Relaxed surfaces of Cu2CdSnSe4 (I-42m)

Miller indices refer to the conventional cell with roughly a = 5.7 Å, c = 11.2 Å. A slab's termination, or an adsorbate's site, needn't be the most stable one. Unless it was free, the lattice is the bulk crystal's, which may come from another functional.

A (001) slab (3 Cd, 6 Cu, 12 Se and 3 Sn atoms), relaxed in LDA:
24
Lattice="5.7361 0 0 0 5.7361 0 0 0 31.311" pbc="T T F"
Se 1.613 1.349 8.385
Cu 0 2.868 8.39
Se 4.124 4.387 8.385
Cd 0 0 9.962
Sn 2.868 2.868 10.027
Se 4.296 1.444 11.624
Se 1.44 4.292 11.624
Cu 2.868 0 12.831
Cu 0 2.868 12.835
Se 1.418 1.416 14.046
Se 4.318 4.32 14.046
Sn 0 0 15.655
Cd 2.868 2.868 15.655
Se 4.318 1.416 17.265
Se 1.418 4.32 17.265
Cu 2.868 0 18.48
Cu 0 2.868 18.476
Se 1.44 1.444 19.687
Se 4.296 4.292 19.687
Cd 0 0 21.349
Sn 2.868 2.868 21.284
Se 4.124 1.349 22.926
Cu 0 2.868 22.921
Se 1.613 4.387 22.926

A (112) slab (4 Cd, 8 Cu, 16 Se and 4 Sn atoms), relaxed in LDA with the first 16 atoms held:
32
Lattice="6.95 0 0 0 8.1121 0 0 0 25.2009" pbc="T T F"
Sn 4.583 0 10.484
Cu 1.108 2.028 10.484
Cd 4.583 4.056 10.484
Cu 1.108 6.084 10.484
Se 2.106 0 11.171
Se 2.077 4.056 11.21
Se 5.891 2.004 11.424
Se 5.891 6.109 11.424
Cd 2.216 0 13.777
Cu 5.691 2.028 13.777
Sn 2.216 4.056 13.777
Cu 5.691 6.084 13.777
Se 6.66 0 14.504
Se 6.689 4.056 14.464
Se 3.524 2.052 14.717
Se 3.524 6.06 14.717
Sn 0.14 4.056 6.602
Cu 3.588 2.087 7.819
Se 4.734 4.056 7.848
Cu 3.588 6.025 7.819
Cd 0.183 0 7.857
Se 4.554 0 7.859
Se 1.325 2.216 8.128
Se 1.325 5.896 8.128
Sn 6.738 0 17.102
Cu 3.309 2.03 17.088
Cu 3.309 6.082 17.088
Cd 6.671 4.056 17.151
Se 4.272 0 17.795
Se 4.186 4.056 17.787
Se 1.101 1.997 17.958
Se 1.101 6.115 17.958

A (110) slab (3 Cd, 6 Cu, 12 Se and 3 Sn atoms), relaxed in LDA with the first 8 atoms held:
24
Lattice="6.95 0 0 -2.2157 6.5873 0 0 0 24.5446" pbc="T T F"
Se 5.642 0.94 11.246
Cu 3.475 0 11.27
Cu -1.108 3.294 11.27
Se 1.059 4.234 11.295
Cd 0 0 13.299
Se 2.506 0.727 13.299
Sn 2.367 3.294 13.299
Se 4.844 3.981 13.299
Se 0.956 4.308 6.963
Se 5.675 0.916 7.197
Cu -0.771 3.088 7.762
Cu 1.561 6.334 7.762
Cd 2.178 3.43 9.005
Sn 6.929 0.015 9.198
Se 2.433 0.804 9.315
Se 4.748 4.025 9.315
Cu 3.501 0.02 15.342
Cu 5.831 3.263 15.342
Se 1.077 4.221 15.329
Se 5.692 0.904 15.37
Cd 2.812 2.974 16.848
Se 2.489 0.528 17.396
Se 5.027 4.059 17.396
Sn 6.859 0.065 17.62

A (102) slab (6 Cd, 12 Cu, 24 Se and 6 Sn atoms), relaxed in LDA:
48
Lattice="5.7361 0 0 0 16.094 0 0 0 24.7462" pbc="T T F"
Se 1.66 2.305 7.104
Se 1.413 10.323 7.115
Se 1.358 5.938 7.25
Se 1.341 14.025 7.266
Cd 0.428 0.285 7.915
Cu 0.415 3.999 7.994
Cu 0.26 12.107 7.975
Sn 0.568 8.192 8.131
Cu 2.579 1.921 9.201
Cu 2.524 9.958 9.166
Se 4.111 11.809 9.235
Se 4.278 3.673 9.317
Cd 2.91 5.845 9.334
Sn 2.81 14.023 9.326
Se 4.137 0.127 9.525
Se 4.142 8.193 9.474
Se 1.376 1.804 11.25
Se 1.348 9.828 11.229
Cu 5.632 7.943 11.306
Cd 5.678 12.038 11.322
Sn 5.725 3.954 11.417
Cu 5.639 16.041 11.356
Se 1.392 6.112 11.493
Se 1.387 14.19 11.474
Se 4.26 7.807 13.253
Sn 2.857 9.965 13.329
Se 4.255 15.823 13.272
Cd 2.81 1.881 13.424
Cu 2.764 5.976 13.441
Cu 2.771 13.972 13.39
Se 4.216 4.091 13.517
Se 4.244 12.115 13.496
Se 1.269 13.792 15.221
Se 1.274 5.726 15.272
Cd 0.042 8.074 15.412
Se 1.41 10.246 15.429
Sn 5.678 15.99 15.42
Se 1.243 2.109 15.511
Cu 5.447 11.998 15.546
Cu 5.392 3.961 15.58
Sn 3.436 5.727 16.615
Cu 3.128 1.812 16.771
Cu 3.283 9.92 16.752
Cd 3.296 13.634 16.832
Se 4.226 7.981 17.497
Se 4.209 15.988 17.481
Se 4.281 3.596 17.631
Se 4.528 11.614 17.642

A (211) slab (5 Cd, 10 Cu, 20 Se and 5 Sn atoms), relaxed in LDA with the first 14 atoms held:
40
Lattice="6.95 0 0 -0.1514 10.6811 0 0 0 26.5963" pbc="T T F"
Cu 1.108 2.277 11.277
Se 2.326 8.505 11.641
Sn 6.799 9.141 11.902
Se 0.908 4.445 12.193
Cu 5.691 5.324 12.527
Se 0.139 0.834 12.877
Cd 4.583 1.507 13.153
Se 5.491 7.51 13.398
Cu 3.324 8.371 13.778
Se 4.693 3.918 14.142
Sn 2.216 4.554 14.403
Se 3.124 10.539 14.694
Cu 1.108 0.737 15.029
Se 2.354 6.928 15.378
Se 3.109 2.364 7.36
Se 2.622 10.578 7.708
Se 1.123 6.032 8.105
Cu 1.51 3.772 8.165
Cd 0.331 10.554 8.756
Se 6.912 2.372 9.201
Cu 6.215 6.664 9.274
Sn 4.45 3.016 9.5
Se 5.515 8.916 9.645
Cu 3.219 9.956 9.915
Se 4.63 5.41 10.411
Cd 2.05 6.129 10.464
Se 3.243 1.363 11.017
Cd 6.737 7.438 15.656
Se 0.87 2.923 15.902
Cu 5.603 3.743 16.341
Se 6.795 9.959 16.464
Sn 4.33 10.624 16.971
Se 5.468 5.897 17.319
Cu 3.206 6.843 17.649
Cd 2.56 3.419 17.76
Se 4.814 2.254 17.983
Cu 1.283 9.138 17.998
Se 3.415 8.986 18.677
Sn 0.323 6.952 18.95
Se 2.329 5.381 19.323

A (111) slab (6 Cd, 12 Cu, 24 Se and 6 Sn atoms), relaxed in LDA with the first 19 atoms held:
48
Lattice="8.1121 0 0 -4.0561 11.994 0 0 0 25.3096" pbc="T T F"
Se 4.056 3.101 10.485
Cd 0 10.622 11.007
Sn 4.056 10.622 11.007
Se 2.004 0.144 11.552
Se 6.109 0.144 11.552
Cu -2.028 7.281 11.961
Cu 2.028 7.281 11.961
Se 4.056 8.429 12.348
Se 0 8.413 12.394
Cd 0 3.94 12.916
Sn 4.056 3.94 12.916
Se 2.052 5.455 13.46
Se 6.06 5.455 13.46
Cu 2.028 0.598 13.87
Cu 6.084 0.598 13.87
Se 0 1.73 14.303
Se 4.056 1.746 14.257
Sn 0 9.251 14.824
Cd 4.056 9.251 14.824
Sn 4.056 0.194 6.825
Se 2.175 1.811 7.711
Se 5.937 1.811 7.71
Cd 0 0.548 7.911
Se 0 10.042 8.459
Se 4.056 9.972 8.494
Sn 0 5.149 8.566
Cu -1.991 8.943 8.769
Cu 1.99 8.943 8.769
Se -1.857 6.814 9.637
Se 1.857 6.814 9.637
Cd 4.056 5.565 9.703
Cu 1.982 1.991 10.044
Cu 6.13 1.991 10.044
Se 0 3.234 10.428
Se -2.02 10.78 15.325
Se 2.02 10.78 15.325
Cu 2.04 6.023 15.76
Cu 6.072 6.023 15.76
Se 0 7.12 16.203
Se 4.056 7.089 16.184
Sn 0 2.702 16.717
Cd 4.056 2.555 16.832
Se 2.016 4.148 17.207
Se 6.095 4.148 17.207
Cu -2.005 11.911 17.326
Cu 2.004 11.911 17.326
Se 0 0.552 18.095
Se 4.056 0.382 18.215

A (111) slab (6 Cd, 12 Cu, 24 Se and 6 Sn atoms), relaxed in LDA with the first 20 atoms held:
48
Lattice="8.1121 0 0 -4.0561 11.994 0 0 0 25.4216" pbc="T T F"
Se -2.004 6.827 10.597
Se 2.004 6.827 10.597
Cu 2.028 1.97 11.007
Cu 6.084 1.97 11.007
Se 0 3.118 11.394
Se 4.056 3.101 11.44
Cd 0 10.622 11.961
Sn 4.056 10.622 11.961
Se 2.004 0.144 12.506
Se 6.109 0.144 12.506
Cu -2.028 7.281 12.916
Cu 2.028 7.281 12.916
Se 0 8.413 13.348
Se 4.056 8.429 13.302
Cd 0 3.94 13.87
Sn 4.056 3.94 13.87
Se 2.052 5.455 14.415
Se 6.06 5.455 14.415
Cu 2.028 0.598 14.824
Cu 6.084 0.598 14.824
Se 4.056 4.675 7.372
Sn 4.056 0.001 7.527
Se 0 4.643 7.553
Cu 2.07 3.693 7.81
Cu 6.042 3.693 7.81
Cd 0 0.362 8.742
Se 2.206 1.555 8.681
Se 5.906 1.555 8.681
Se 4.056 9.861 9.449
Se 0 10.049 9.387
Cu -1.955 8.905 9.649
Cu 1.955 8.905 9.649
Cd 4.056 5.285 9.855
Sn 0 5.315 9.988
Se 4.056 1.747 15.237
Se 0 1.749 15.282
Sn 0 9.279 15.793
Cd 4.056 9.161 15.885
Se -2.009 10.751 16.297
Se 2.009 10.751 16.297
Cu -2.033 6.096 16.704
Cu 2.033 6.096 16.704
Se 0 7.161 17.2
Cd 4.055 3.285 17.325
Se 4.056 7.033 17.338
Sn -0.001 2.648 17.739
Se 1.914 4.277 18.238
Se 6.196 4.277 18.238

A (323) slab (7 Cd, 14 Cu, 28 Se and 7 Sn atoms), relaxed in LDA with the first 21 atoms held:
56
Lattice="10.6822 0 0 -4.4233 11.8634 0 0 0 24.5361" pbc="T T F"
Cd 1.639 10.141 10.487
Se 0.931 7.643 10.743
Se -3.053 9.222 10.937
Cu -2.162 11.408 10.853
Sn 9.142 0.813 11.22
Se 4.048 10.209 11.485
Cu 5.341 2.08 11.586
Se 0.008 11.767 11.713
Cd 1.54 3.348 11.952
Se 0.832 0.85 12.209
Cu 8.421 4.615 12.319
Se 7.53 2.429 12.402
Sn 4.62 5.883 12.685
Se 3.95 3.416 12.95
Cu 0.819 7.15 13.051
Se -0.09 4.974 13.179
Cd -2.982 8.418 13.418
Se 6.993 5.92 13.674
Cu 3.899 9.686 13.784
Se 3.009 7.499 13.867
Sn 0.099 10.953 14.15
Se -2.145 8.528 7.345
Se 6.104 8.944 7.627
Sn 3.091 2.609 7.714
Cu -0.778 10.267 7.929
Se 1.487 10.548 7.931
Cd 6.2 11.389 8.279
Cu 6.655 0.738 8.535
Se 2.373 0.225 8.599
Se 8.912 1.419 8.679
Se 5.288 2.461 9.243
Cu -0.712 3.422 9.193
Se 1.511 3.978 9.396
Cd 6.11 4.819 9.583
Sn -1.45 7.653 9.715
Cu 2.362 6.029 9.946
Cu 5.509 9.036 9.935
Se 8.606 5.128 9.99
Se 4.542 6.761 10.207
Se -0.556 8.463 14.351
Cu 0.753 0.274 14.527
Se 6.049 9.952 14.728
Cd 7.46 1.667 14.978
Se 2.443 10.969 15.104
Cu 3.781 2.785 15.245
Se 2.907 0.607 15.39
Sn -0.086 4.016 15.586
Se 9.947 1.586 15.792
Cu 6.791 5.442 16.036
Cd 3.439 6.139 16.027
Cu -1.515 7.355 16.073
Se 5.869 3.27 16.152
Se 2.244 3.998 16.627
Sn 7.008 8.54 16.757
Se -1.714 5.35 17.039
Se 5.398 6.706 17.511
